Relaxed structures from a DFT study of an adlayer of OH on Si-terminated NbSi2(10-12)

They can include metastable forms and reference structures, such as a clean host or a free molecule. Learned potentials proposed many of the starting structures, and made any amorphous part.

A slab (H18Nb27O18Si60), relaxed in rev-vdW-DF2 with the first 45 atoms held:
123
Lattice="14.3393 0 0 -4.658 10.7008 0 0 0 25" pbc="T T F"
Si 10.837 1.617 6
Si 6.56 2.243 6.037
Si -0.275 5.184 6
Si 9.787 5.81 6.037
Si 2.952 8.751 6
Si -1.325 9.377 6.037
Si 13.782 0.504 6.487
Si 2.67 4.071 6.487
Si 5.897 7.638 6.487
Nb 8.364 0.541 6.881
Si 4.105 1.081 6.863
Nb 11.592 4.108 6.881
Si 7.332 4.648 6.863
Nb 0.479 7.674 6.881
Si 10.559 8.215 6.863
Nb 0.284 2.986 7.313
Nb 3.511 6.553 7.313
Nb 6.738 10.12 7.313
Nb 1.702 0.082 7.744
Nb 4.929 3.648 7.744
Nb 8.156 7.215 7.744
Si 9.119 3.031 7.763
Si -1.993 6.598 7.763
Si 1.234 10.165 7.763
Si 12.238 1.901 8.138
Si 1.126 5.468 8.138
Si 4.353 9.035 8.138
Si 6.803 2.023 8.588
Si 2.526 2.649 8.626
Si 10.03 5.59 8.588
Si 5.753 6.216 8.626
Si -1.082 9.157 8.588
Si 8.981 9.783 8.626
Si 9.748 0.911 9.076
Si -1.364 4.478 9.076
Si 1.863 8.045 9.076
Nb 4.331 0.947 9.47
Si 0.071 1.487 9.451
Nb 7.558 4.514 9.47
Si 3.298 5.054 9.451
Nb 10.785 8.081 9.47
Si 6.525 8.621 9.451
Nb 10.589 3.393 9.901
Nb -0.523 6.96 9.901
Nb 2.704 10.526 9.901
Nb 11.991 0.492 10.266
Si 5.094 3.426 10.328
Nb 0.874 4.053 10.273
Si -2.804 10.553 10.349
Si 8.31 6.976 10.371
Nb 4.131 7.633 10.393
Si 8.216 2.287 10.744
Si 11.435 5.847 10.726
Si 0.29 9.441 10.7
Si 12.839 3.025 11.115
Si 4.993 10.213 11.103
Si 6.007 6.014 11.215
Si 1.765 6.595 11.205
Si 2.778 2.509 11.283
Si 9.222 9.581 11.265
Si 5.739 1.341 11.693
Si 8.957 4.901 11.687
Si -2.154 8.495 11.686
Nb 0.301 1.354 12.004
Nb 3.563 4.894 12.025
Nb 6.771 8.525 12.006
Si 2.413 8.989 12.024
Si 10.402 1.896 12.096
Si -0.776 5.459 12.133
Nb 3.402 0.273 12.409
Nb 6.639 3.79 12.383
Nb 9.908 7.368 12.437
Si 12.295 0.354 12.783
Si 0.977 3.793 12.826
Nb 0.092 7.903 12.837
Nb 8.036 0.736 12.881
Nb 11.224 4.33 12.903
Si 4.469 8.718 13.206
Si 0.929 10.215 13.531
O 1.345 0.223 13.724
Si 13.073 2.641 13.692
O 4.623 3.78 13.717
O 7.763 7.316 13.7
Si 1.632 5.879 13.764
Si -2.313 6.719 13.787
Si 10.287 0.031 14.003
Si 3.953 2.191 14.225
Si 7.196 5.67 14.179
Si -3.953 9.302 14.231
Si 8.337 2.9 14.275
H 4.889 4.467 14.432
H 1.507 0.845 14.482
H 7.945 7.917 14.473
O 9.848 3.689 14.561
O 6.698 0.151 14.687
O -1.152 7.609 14.711
O 4.104 7.936 14.697
H 3.14 7.824 14.844
O 11.86 5.385 14.91
O 5.705 5.797 14.982
H 5.12 6.609 14.956
O 8.909 9.487 15.026
O 2.564 2.507 15.119
H 9.673 4.514 15.089
H -1.575 8.41 15.14
H 6.256 0.876 15.212
H -1.665 5.029 15.318
O 13.309 2.362 15.36
H 2.328 3.425 15.396
O 2.005 5.366 15.384
O 8.282 5.684 15.499
O 10.792 0.043 15.616
O 5.087 2.052 15.566
O -2.876 9.347 15.594
H 8.653 10.259 15.565
H 12.463 2.239 15.83
O 7.813 2.908 15.894
H 6.85 2.729 15.954
H 1.719 5.963 16.096
H 10.051 0.038 16.248
H 7.998 5.021 16.163
H 4.582 1.894 16.384
H -3.265 8.895 16.363

A slab (H21Nb27O21Si60), relaxed in rev-vdW-DF2 with the first 45 atoms held:
129
Lattice="14.3393 0 0 -4.658 10.7008 0 0 0 25" pbc="T T F"
Si 10.837 1.617 6
Si 6.56 2.243 6.037
Si -0.275 5.184 6
Si 9.787 5.81 6.037
Si 2.952 8.751 6
Si -1.325 9.377 6.037
Si 13.782 0.504 6.487
Si 2.67 4.071 6.487
Si 5.897 7.638 6.487
Nb 8.364 0.541 6.881
Si 4.105 1.081 6.863
Nb 11.592 4.108 6.881
Si 7.332 4.648 6.863
Nb 0.479 7.674 6.881
Si 10.559 8.215 6.863
Nb 0.284 2.986 7.313
Nb 3.511 6.553 7.313
Nb 6.738 10.12 7.313
Nb 1.702 0.082 7.744
Nb 4.929 3.648 7.744
Nb 8.156 7.215 7.744
Si 9.119 3.031 7.763
Si -1.993 6.598 7.763
Si 1.234 10.165 7.763
Si 12.238 1.901 8.138
Si 1.126 5.468 8.138
Si 4.353 9.035 8.138
Si 6.803 2.023 8.588
Si 2.526 2.649 8.626
Si 10.03 5.59 8.588
Si 5.753 6.216 8.626
Si -1.082 9.157 8.588
Si 8.981 9.783 8.626
Si 9.748 0.911 9.076
Si -1.364 4.478 9.076
Si 1.863 8.045 9.076
Nb 4.331 0.947 9.47
Si 0.071 1.487 9.451
Nb 7.558 4.514 9.47
Si 3.298 5.054 9.451
Nb 10.785 8.081 9.47
Si 6.525 8.621 9.451
Nb 10.589 3.393 9.901
Nb -0.523 6.96 9.901
Nb 2.704 10.526 9.901
Nb 11.986 0.488 10.277
Nb 0.874 4.045 10.276
Nb 4.104 7.617 10.273
Si 5.12 3.403 10.383
Si 8.343 6.968 10.38
Si -2.787 10.557 10.361
Si 0.324 9.456 10.735
Si 8.198 2.3 10.755
Si 11.433 5.861 10.757
Si 12.845 3.041 11.145
Si 1.751 6.606 11.14
Si 4.966 10.172 11.139
Si 2.775 2.478 11.26
Si 6.001 6.024 11.298
Si 9.224 9.602 11.296
Si -2.195 8.487 11.643
Si 5.752 1.327 11.716
Si 8.973 4.898 11.689
Nb 0.316 1.373 11.991
Nb 3.529 4.923 12.003
Nb 6.765 8.475 11.994
Si 10.355 1.879 12.083
Si -0.731 5.407 12.077
Si 2.472 9.038 12.117
Nb 3.421 0.264 12.418
Nb 6.695 3.808 12.461
Nb 9.94 7.373 12.463
Si 12.13 0.159 12.825
Si 1.075 3.813 12.832
Si 4.247 7.321 12.829
Nb 0.063 7.928 12.824
Nb 8.014 0.77 12.908
Nb 11.194 4.336 12.9
Si 12.781 2.306 13.632
Si 4.949 9.466 13.635
O 1.351 0.305 13.695
Si 1.779 6.062 13.672
O 7.846 7.411 13.718
O 4.638 3.842 13.751
Si 3.939 2.253 14.166
Si 7.223 5.811 14.23
Si -3.84 9.36 14.214
O -0.369 9.837 14.241
H 1.504 0.929 14.451
Si 8.271 3.026 14.526
H 4.771 4.515 14.477
Si -2.811 6.595 14.517
H 8.022 8.068 14.45
Si 1.291 9.274 14.544
O -1.245 7.337 14.625
O 6.758 0.039 14.738
O 9.764 3.88 14.678
H -1.207 4.936 14.704
H 9.99 1.527 14.774
O 9.016 1.474 14.869
O -2.168 4.987 14.894
H -1.156 9.613 14.86
O 5.734 6.05 15.006
H 6.145 0.772 15.089
H 9.546 4.742 15.12
O 9.043 9.541 15.055
O 2.642 2.58 15.2
O 13.033 2.164 15.309
O 2.047 5.713 15.326
O 5.184 9.312 15.316
H 2.338 3.497 15.367
O 5.098 1.908 15.458
H 5.571 6.848 15.546
H -0.767 7.165 15.46
O -2.673 9.525 15.486
O 8.28 5.886 15.615
H 8.855 10.338 15.587
H 12.629 2.894 15.816
H 4.823 10.078 15.803
H 1.941 6.501 15.897
H 6.616 3.014 16.026
O 7.556 3.295 16.041
H 9.958 6.805 16.133
O 10.93 6.932 16.065
O 1.308 8.613 16.094
H -2.791 8.769 16.104
H 7.968 5.199 16.248
H 4.588 1.759 16.276
H 1.661 9.182 16.802

A slab (H21Nb27O21Si60), relaxed in rev-vdW-DF2 with the first 45 atoms held:
129
Lattice="14.3393 0 0 -4.658 10.7008 0 0 0 25" pbc="T T F"
Si 10.837 1.617 6
Si 6.56 2.243 6.037
Si -0.275 5.184 6
Si 9.787 5.81 6.037
Si 2.952 8.751 6
Si -1.325 9.377 6.037
Si 13.782 0.504 6.487
Si 2.67 4.071 6.487
Si 5.897 7.638 6.487
Nb 8.364 0.541 6.881
Si 4.105 1.081 6.863
Nb 11.592 4.108 6.881
Si 7.332 4.648 6.863
Nb 0.479 7.674 6.881
Si 10.559 8.215 6.863
Nb 0.284 2.986 7.313
Nb 3.511 6.553 7.313
Nb 6.738 10.12 7.313
Nb 1.702 0.082 7.744
Nb 4.929 3.648 7.744
Nb 8.156 7.215 7.744
Si 9.119 3.031 7.763
Si -1.993 6.598 7.763
Si 1.234 10.165 7.763
Si 12.238 1.901 8.138
Si 1.126 5.468 8.138
Si 4.353 9.035 8.138
Si 6.803 2.023 8.588
Si 2.526 2.649 8.626
Si 10.03 5.59 8.588
Si 5.753 6.216 8.626
Si -1.082 9.157 8.588
Si 8.981 9.783 8.626
Si 9.748 0.911 9.076
Si -1.364 4.478 9.076
Si 1.863 8.045 9.076
Nb 4.331 0.947 9.47
Si 0.071 1.487 9.451
Nb 7.558 4.514 9.47
Si 3.298 5.054 9.451
Nb 10.785 8.081 9.47
Si 6.525 8.621 9.451
Nb 10.589 3.393 9.901
Nb -0.523 6.96 9.901
Nb 2.704 10.526 9.901
Nb 11.988 0.493 10.296
Nb 0.875 4.04 10.272
Nb 4.102 7.621 10.267
Si 5.115 3.403 10.38
Si 8.344 6.969 10.375
Si -2.784 10.56 10.365
Si 0.324 9.464 10.731
Si 8.198 2.302 10.759
Si 11.44 5.849 10.755
Si 1.746 6.616 11.134
Si 4.961 10.172 11.136
Si 12.848 3.044 11.158
Si 2.784 2.471 11.264
Si 6.004 6.033 11.291
Si 9.227 9.603 11.296
Si -2.196 8.489 11.63
Si 5.753 1.327 11.71
Si 8.977 4.893 11.69
Nb 0.33 1.371 11.99
Nb 3.531 4.933 12.007
Nb 6.765 8.485 11.989
Si 10.347 1.894 12.092
Si -0.727 5.403 12.107
Si 2.476 9.033 12.11
Nb 3.433 0.252 12.431
Nb 9.945 7.365 12.45
Nb 6.69 3.815 12.465
Si 1.098 3.829 12.805
Si 4.275 7.339 12.813
Nb 0.056 7.937 12.813
Si 12.095 0.182 12.863
Nb 8.023 0.764 12.915
Nb 11.206 4.343 12.91
Si 12.802 2.303 13.648
Si 1.771 6.106 13.646
O 1.345 0.25 13.692
O 4.667 3.834 13.728
O 7.847 7.42 13.697
Si 4.994 9.492 13.659
Si 3.962 2.233 14.227
Si 7.171 5.846 14.202
Si -3.816 9.294 14.199
O -0.296 9.762 14.232
H 4.765 4.514 14.447
H 8.038 8.074 14.432
H 1.518 0.798 14.493
Si 8.244 3.057 14.492
Si -2.806 6.578 14.511
Si 1.403 9.274 14.509
O 6.751 0.089 14.649
O -1.206 7.236 14.632
O 9.726 3.938 14.703
H 9.948 1.539 14.818
H 1.903 2.978 14.77
O 8.973 1.527 14.911
O 12.131 4.958 14.934
H -1.066 9.548 14.869
H 6.083 0.806 14.997
O 5.713 6.128 15.011
H 9.411 4.826 15.05
O 9.075 9.458 15.062
H -0.65 6.645 15.181
O 13.219 2.188 15.299
O 2.726 2.752 15.267
O 5.269 9.202 15.323
O 5.119 1.842 15.412
O 1.835 5.942 15.358
H 5.538 7.001 15.427
O -2.626 9.465 15.442
H 11.542 4.536 15.593
O 8.25 5.903 15.587
H 8.9 10.233 15.63
H -0.967 3.059 15.71
H 2.274 5.135 15.695
H 5.731 2.541 15.755
H 4.679 9.71 15.911
O 7.423 3.255 16.007
H 1.723 7.672 16.023
O 1.658 8.656 16.012
H 9.933 6.88 16.096
O 10.913 6.905 16.063
H -2.716 8.73 16.087
H 7.892 5.299 16.269
H 7.812 2.684 16.697

A slab (H21Nb27O21Si60), relaxed in rev-vdW-DF2 with the first 45 atoms held:
129
Lattice="14.3393 0 0 -4.658 10.7008 0 0 0 25" pbc="T T F"
Si 10.837 1.617 6
Si 6.56 2.243 6.037
Si -0.275 5.184 6
Si 9.787 5.81 6.037
Si 2.952 8.751 6
Si -1.325 9.377 6.037
Si 13.782 0.504 6.487
Si 2.67 4.071 6.487
Si 5.897 7.638 6.487
Nb 8.364 0.541 6.881
Si 4.105 1.081 6.863
Nb 11.592 4.108 6.881
Si 7.332 4.648 6.863
Nb 0.479 7.674 6.881
Si 10.559 8.215 6.863
Nb 0.284 2.986 7.313
Nb 3.511 6.553 7.313
Nb 6.738 10.12 7.313
Nb 1.702 0.082 7.744
Nb 4.929 3.648 7.744
Nb 8.156 7.215 7.744
Si 9.119 3.031 7.763
Si -1.993 6.598 7.763
Si 1.234 10.165 7.763
Si 12.238 1.901 8.138
Si 1.126 5.468 8.138
Si 4.353 9.035 8.138
Si 6.803 2.023 8.588
Si 2.526 2.649 8.626
Si 10.03 5.59 8.588
Si 5.753 6.216 8.626
Si -1.082 9.157 8.588
Si 8.981 9.783 8.626
Si 9.748 0.911 9.076
Si -1.364 4.478 9.076
Si 1.863 8.045 9.076
Nb 4.331 0.947 9.47
Si 0.071 1.487 9.451
Nb 7.558 4.514 9.47
Si 3.298 5.054 9.451
Nb 10.785 8.081 9.47
Si 6.525 8.621 9.451
Nb 10.589 3.393 9.901
Nb -0.523 6.96 9.901
Nb 2.704 10.526 9.901
Nb 11.983 0.505 10.271
Nb 0.874 4.067 10.307
Si 5.085 3.39 10.361
Si 8.362 6.971 10.367
Nb 4.112 7.63 10.392
Si -2.784 10.559 10.352
Si 0.351 9.442 10.73
Si 8.219 2.303 10.759
Si 11.427 5.85 10.759
Si 12.839 3.042 11.126
Si 6.029 6.001 11.138
Si 4.941 10.161 11.137
Si 1.754 6.666 11.207
Si 2.788 2.489 11.279
Si 9.218 9.602 11.284
Si -2.209 8.48 11.626
Si 5.762 1.316 11.689
Si 8.976 4.886 11.686
Nb 0.305 1.365 11.99
Nb 3.549 4.968 12.025
Nb 6.759 8.469 12.021
Si -0.777 5.437 12.099
Si 2.464 9.096 12.101
Si 10.366 1.915 12.156
Nb 3.444 0.236 12.392
Nb 6.653 3.812 12.391
Nb 9.927 7.38 12.461
Si 12.25 0.307 12.789
Nb 0.017 7.912 12.832
Nb 8.015 0.813 12.943
Si 0.98 3.78 12.877
Nb 11.204 4.365 12.934
Si 4.502 7.325 13.073
Si 6.637 6.123 13.627
O 1.375 0.317 13.669
Si 12.951 2.504 13.669
O 4.614 3.747 13.75
Si 1.65 5.928 13.668
O 7.985 7.364 13.725
Si 5.487 10.11 13.654
Si 4.05 2.103 14.19
Si -3.812 9.391 14.187
O -0.326 9.791 14.176
H 1.597 0.945 14.419
Si 8.08 3.404 14.524
H 4.749 4.361 14.508
H 7.999 7.988 14.494
Si 11.443 6.648 14.551
O -1.295 7.32 14.638
Si 1.316 9.165 14.565
O 9.624 4.165 14.668
O 4.037 7.779 14.725
H -1.115 9.625 14.811
O 2.157 10.593 14.765
O 8.543 1.788 14.878
H -1.342 4.983 14.897
O 12.026 5.036 14.998
H 6.225 0.648 15.121
O 2.612 2.347 15.053
H 3.409 7.099 15.082
O 9.102 9.532 15.093
O 13.258 2.187 15.322
O 2.099 5.905 15.343
O 6.221 6.122 15.3
H 9.29 1.457 15.414
O 5.195 1.812 15.429
O -2.612 9.566 15.447
O 5.629 10.023 15.35
H 5.529 6.798 15.496
H -0.879 7.378 15.52
H 8.87 10.366 15.548
H 9.998 4.26 15.566
H 5.82 2.53 15.713
H 4.959 9.38 15.669
H 12.764 2.763 15.933
H 2.564 2.87 15.873
H 1.62 6.58 15.869
O 7.291 3.69 16.003
H 6.891 4.591 16.029
O 10.82 6.96 16.109
H 9.939 7.374 16.118
O 1.107 8.549 16.131
H -2.712 8.86 16.115
H 1.356 9.132 16.871

A slab (H21Nb27O21Si60), relaxed in rev-vdW-DF2 with the first 45 atoms held:
129
Lattice="14.3393 0 0 -4.658 10.7008 0 0 0 25" pbc="T T F"
Si 10.837 1.617 6
Si 6.56 2.243 6.037
Si -0.275 5.184 6
Si 9.787 5.81 6.037
Si 2.952 8.751 6
Si -1.325 9.377 6.037
Si 13.782 0.504 6.487
Si 2.67 4.071 6.487
Si 5.897 7.638 6.487
Nb 8.364 0.541 6.881
Si 4.105 1.081 6.863
Nb 11.592 4.108 6.881
Si 7.332 4.648 6.863
Nb 0.479 7.674 6.881
Si 10.559 8.215 6.863
Nb 0.284 2.986 7.313
Nb 3.511 6.553 7.313
Nb 6.738 10.12 7.313
Nb 1.702 0.082 7.744
Nb 4.929 3.648 7.744
Nb 8.156 7.215 7.744
Si 9.119 3.031 7.763
Si -1.993 6.598 7.763
Si 1.234 10.165 7.763
Si 12.238 1.901 8.138
Si 1.126 5.468 8.138
Si 4.353 9.035 8.138
Si 6.803 2.023 8.588
Si 2.526 2.649 8.626
Si 10.03 5.59 8.588
Si 5.753 6.216 8.626
Si -1.082 9.157 8.588
Si 8.981 9.783 8.626
Si 9.748 0.911 9.076
Si -1.364 4.478 9.076
Si 1.863 8.045 9.076
Nb 4.331 0.947 9.47
Si 0.071 1.487 9.451
Nb 7.558 4.514 9.47
Si 3.298 5.054 9.451
Nb 10.785 8.081 9.47
Si 6.525 8.621 9.451
Nb 10.589 3.393 9.901
Nb -0.523 6.96 9.901
Nb 2.704 10.526 9.901
Nb 11.986 0.488 10.281
Nb 0.875 4.043 10.281
Nb 4.104 7.618 10.271
Si 5.119 3.404 10.382
Si 8.343 6.967 10.377
Si -2.788 10.56 10.362
Si 0.324 9.464 10.732
Si 8.2 2.301 10.752
Si 11.433 5.855 10.752
Si 1.749 6.613 11.135
Si 4.965 10.17 11.136
Si 12.846 3.043 11.153
Si 2.778 2.478 11.262
Si 6.001 6.022 11.294
Si 9.225 9.6 11.3
Si -2.198 8.488 11.635
Si 5.75 1.33 11.711
Si 8.974 4.893 11.688
Nb 0.321 1.371 11.997
Nb 3.53 4.929 12.01
Nb 6.761 8.472 11.992
Si 10.352 1.88 12.084
Si -0.734 5.409 12.077
Si 2.471 9.04 12.123
Nb 3.421 0.262 12.422
Nb 6.696 3.807 12.457
Nb 9.942 7.361 12.456
Si 12.117 0.147 12.831
Si 1.083 3.851 12.829
Si 4.256 7.336 12.825
Nb 0.058 7.939 12.812
Nb 8.017 0.775 12.905
Nb 11.193 4.335 12.9
Si 12.76 2.281 13.633
Si 4.971 9.484 13.646
O 1.344 0.253 13.691
O 4.67 3.826 13.739
Si 1.8 6.132 13.665
O 7.846 7.407 13.708
Si 3.933 2.252 14.19
Si 7.218 5.816 14.229
Si -3.842 9.305 14.212
O -0.343 9.811 14.235
H 8.03 8.065 14.439
H 1.52 0.803 14.489
Si 8.263 3.038 14.528
H 4.805 4.493 14.467
Si -2.801 6.577 14.512
Si 1.337 9.29 14.533
O -1.235 7.323 14.621
O 6.738 0.088 14.678
O 9.76 3.885 14.68
H -1.196 4.913 14.684
H 9.964 1.518 14.826
H 1.858 2.955 14.822
O 8.987 1.485 14.866
O -2.153 4.971 14.892
H -1.114 9.575 14.859
O 5.727 6.066 15.001
O 9.036 9.486 15.044
H 6.14 0.798 15.082
H 9.548 4.745 15.127
O 13.068 2.179 15.304
O 2.702 2.708 15.273
O 5.229 9.291 15.316
O 1.906 6 15.378
H -0.733 7.087 15.426
O 5.065 1.919 15.485
H 5.57 6.878 15.525
O -2.682 9.498 15.483
O 8.273 5.894 15.613
H 8.857 10.253 15.62
H 2.345 5.198 15.721
H 12.648 2.899 15.814
H 4.727 9.927 15.861
H 6.615 3.013 16.049
O 7.546 3.32 16.038
H 9.953 6.786 16.115
O 10.927 6.903 16.055
H 1.648 7.717 16.074
O 1.441 8.682 16.065
H -2.786 8.754 16.116
H 4.581 1.718 16.307
H 7.961 5.212 16.252

A slab (H24Nb27O24Si60), relaxed in rev-vdW-DF2 with the first 45 atoms held:
135
Lattice="14.3393 0 0 -4.658 10.7008 0 0 0 25" pbc="T T F"
Si 10.837 1.617 6
Si 6.56 2.243 6.037
Si -0.275 5.184 6
Si 9.787 5.81 6.037
Si 2.952 8.751 6
Si -1.325 9.377 6.037
Si 13.782 0.504 6.487
Si 2.67 4.071 6.487
Si 5.897 7.638 6.487
Nb 8.364 0.541 6.881
Si 4.105 1.081 6.863
Nb 11.592 4.108 6.881
Si 7.332 4.648 6.863
Nb 0.479 7.674 6.881
Si 10.559 8.215 6.863
Nb 0.284 2.986 7.313
Nb 3.511 6.553 7.313
Nb 6.738 10.12 7.313
Nb 1.702 0.082 7.744
Nb 4.929 3.648 7.744
Nb 8.156 7.215 7.744
Si 9.119 3.031 7.763
Si -1.993 6.598 7.763
Si 1.234 10.165 7.763
Si 12.238 1.901 8.138
Si 1.126 5.468 8.138
Si 4.353 9.035 8.138
Si 6.803 2.023 8.588
Si 2.526 2.649 8.626
Si 10.03 5.59 8.588
Si 5.753 6.216 8.626
Si -1.082 9.157 8.588
Si 8.981 9.783 8.626
Si 9.748 0.911 9.076
Si -1.364 4.478 9.076
Si 1.863 8.045 9.076
Nb 4.331 0.947 9.47
Si 0.071 1.487 9.451
Nb 7.558 4.514 9.47
Si 3.298 5.054 9.451
Nb 10.785 8.081 9.47
Si 6.525 8.621 9.451
Nb 10.589 3.393 9.901
Nb -0.523 6.96 9.901
Nb 2.704 10.526 9.901
Nb 12.001 0.442 10.289
Nb 0.891 4.015 10.285
Nb 4.103 7.626 10.321
Si -2.823 10.565 10.335
Si 5.111 3.401 10.38
Si 8.352 6.989 10.409
Si 8.214 2.294 10.714
Si 11.445 5.863 10.662
Si 0.359 9.481 10.668
Si 2.793 2.444 11.227
Si 12.871 3.017 11.246
Si 1.746 6.634 11.23
Si 6.048 5.99 11.255
Si 9.276 9.538 11.264
Si 4.931 10.174 11.285
Si -2.224 8.48 11.649
Si 5.681 1.275 11.674
Si 8.896 4.869 11.683
Si 10.526 1.794 11.91
Nb 0.345 1.32 12.003
Nb 3.504 4.952 12.045
Si 2.504 9.058 12.015
Si -0.647 5.401 12.055
Nb 6.729 8.522 12.097
Nb 3.401 0.172 12.383
Nb 6.634 3.711 12.503
Nb 9.904 7.221 12.629
Nb 0.085 8.08 12.735
Nb 11.219 4.559 12.784
Si 12.524 0.24 12.868
Nb 7.917 0.956 12.888
Si 1.1 3.957 12.868
Si 4.523 7.343 12.873
Si -1.913 6.782 13.518
Si 9.423 2.942 13.552
O 1.487 0.209 13.736
O 4.564 3.707 13.72
O 7.832 7.251 13.796
Si 1.422 10.198 13.943
Si 3.944 2.064 14.115
Si 2.525 6.102 14.113
O -0.211 9.799 14.092
Si 7.036 5.657 14.201
Si -3.862 9.327 14.186
Si 5.881 9.738 14.209
O 7.185 2.618 14.423
O 10.142 5.78 14.356
H 1.637 0.866 14.482
H 4.615 4.289 14.516
O 1.059 6.95 14.524
O 3.492 7.556 14.458
O 11.512 0.465 14.555
O 12.396 3.759 14.592
H 7.886 7.833 14.59
O 4.403 10.564 14.604
Si -0.283 3.37 14.7
H 11.017 1.301 14.81
H 2.989 8.36 14.817
H 7.548 3.303 15.045
H 10.773 6.099 15.04
H 0.415 6.347 14.954
H -1.484 9.519 15.016
O 2.541 2.286 15.073
O 5.67 6.114 15.074
H 5.915 2.018 15.163
O 9.957 2.609 15.202
H 11.779 3.271 15.184
H 8.942 5.237 15.198
O -1.892 6.688 15.313
O 9.341 9.736 15.339
H 3.791 10.147 15.251
O 4.987 1.683 15.367
O -2.37 9.224 15.437
O 2.074 9.536 15.429
H 13.855 0.001 15.477
O 7.982 5.087 15.474
O -0.305 1.922 15.588
O 2.799 5.256 15.581
H 5.745 6.972 15.553
O 6.172 8.832 15.63
H 9.331 2.097 15.749
H -1.487 5.882 15.7
H -2.196 8.265 15.693
O 0.139 4.492 15.907
H 2.788 2.44 16.004
H 1.111 4.648 16.007
H 1.43 9.067 15.992
H 3.453 5.707 16.145
H 6.726 9.293 16.285
H -0.036 2.098 16.508

A slab (H24Nb27O24Si60), relaxed in rev-vdW-DF2 with the first 45 atoms held:
135
Lattice="14.3393 0 0 -4.658 10.7008 0 0 0 25" pbc="T T F"
Si 10.837 1.617 6
Si 6.56 2.243 6.037
Si -0.275 5.184 6
Si 9.787 5.81 6.037
Si 2.952 8.751 6
Si -1.325 9.377 6.037
Si 13.782 0.504 6.487
Si 2.67 4.071 6.487
Si 5.897 7.638 6.487
Nb 8.364 0.541 6.881
Si 4.105 1.081 6.863
Nb 11.592 4.108 6.881
Si 7.332 4.648 6.863
Nb 0.479 7.674 6.881
Si 10.559 8.215 6.863
Nb 0.284 2.986 7.313
Nb 3.511 6.553 7.313
Nb 6.738 10.12 7.313
Nb 1.702 0.082 7.744
Nb 4.929 3.648 7.744
Nb 8.156 7.215 7.744
Si 9.119 3.031 7.763
Si -1.993 6.598 7.763
Si 1.234 10.165 7.763
Si 12.238 1.901 8.138
Si 1.126 5.468 8.138
Si 4.353 9.035 8.138
Si 6.803 2.023 8.588
Si 2.526 2.649 8.626
Si 10.03 5.59 8.588
Si 5.753 6.216 8.626
Si -1.082 9.157 8.588
Si 8.981 9.783 8.626
Si 9.748 0.911 9.076
Si -1.364 4.478 9.076
Si 1.863 8.045 9.076
Nb 4.331 0.947 9.47
Si 0.071 1.487 9.451
Nb 7.558 4.514 9.47
Si 3.298 5.054 9.451
Nb 10.785 8.081 9.47
Si 6.525 8.621 9.451
Nb 10.589 3.393 9.901
Nb -0.523 6.96 9.901
Nb 2.704 10.526 9.901
Nb 0.898 4.017 10.235
Nb 12.004 0.452 10.309
Nb 4.105 7.621 10.321
Si 5.118 3.397 10.387
Si 8.349 6.985 10.411
Si -2.824 10.557 10.36
Si 8.204 2.295 10.713
Si 11.453 5.86 10.651
Si 0.361 9.479 10.672
Si 12.878 3.025 11.226
Si 6.058 5.986 11.244
Si 1.746 6.616 11.23
Si 2.776 2.449 11.259
Si 9.287 9.526 11.28
Si 4.933 10.168 11.284
Si -2.212 8.454 11.646
Si 5.669 1.273 11.681
Si 8.886 4.867 11.684
Si 10.486 1.794 11.901
Nb 3.537 4.95 12.033
Si -0.613 5.336 12.04
Si 2.512 9.045 12.011
Nb 0.31 1.357 12.127
Nb 6.717 8.507 12.102
Nb 3.403 0.154 12.392
Nb 6.622 3.713 12.538
Nb 9.935 7.183 12.612
Nb 0.093 8.057 12.732
Si 1.178 3.948 12.782
Nb 11.222 4.532 12.752
Si 12.508 0.155 12.858
Nb 7.905 0.961 12.879
Si 4.516 7.321 12.871
Si 9.395 2.967 13.531
Si -1.862 6.691 13.509
O 4.518 3.674 13.747
O 1.512 0.117 13.784
O 7.858 7.265 13.824
Si 1.449 10.166 13.939
Si 3.916 2.023 14.142
Si 2.5 6.06 14.105
O -0.186 9.769 14.09
Si -3.776 9.204 14.175
Si 7.051 5.68 14.259
Si 5.858 9.725 14.253
O 7.104 2.557 14.395
O 10.154 5.742 14.356
O 11.574 0.428 14.455
H 1.718 0.76 14.536
Si -0.509 2.768 14.484
O 12.277 3.549 14.519
H 4.506 4.255 14.547
O 1.05 6.915 14.527
O 3.481 7.505 14.454
H 8.006 7.848 14.609
O 4.425 10.667 14.609
H 3.01 8.313 14.845
H 11.528 3.073 14.976
H 10.771 6.064 15.043
H 0.345 6.38 14.955
H -1.394 9.391 15.013
O 2.496 2.157 15.116
H 7.582 3.096 15.068
H 12.161 0.757 15.214
H 5.875 1.98 15.177
O 9.783 2.716 15.195
H 8.957 5.192 15.26
O 5.799 6.188 15.343
O -1.692 6.468 15.273
O 9.407 9.473 15.337
H 3.818 10.251 15.263
O 4.947 1.658 15.406
H 9.595 1.782 15.433
O -2.283 9.089 15.437
O 2.113 9.53 15.426
O 7.995 5.094 15.524
O 2.821 5.16 15.517
H -1.612 5.523 15.537
O 0.151 3.843 15.635
H 1.123 3.954 15.617
H 5.867 7.957 15.627
O 13.519 1.494 15.697
H -2.125 8.147 15.722
O 6.053 8.929 15.695
H 9.29 10.394 15.671
H 2.746 2.215 16.059
H 1.47 9.149 16.05
H 3.222 5.701 16.221
H 6.142 5.93 16.223
H -0.729 1.897 16.582
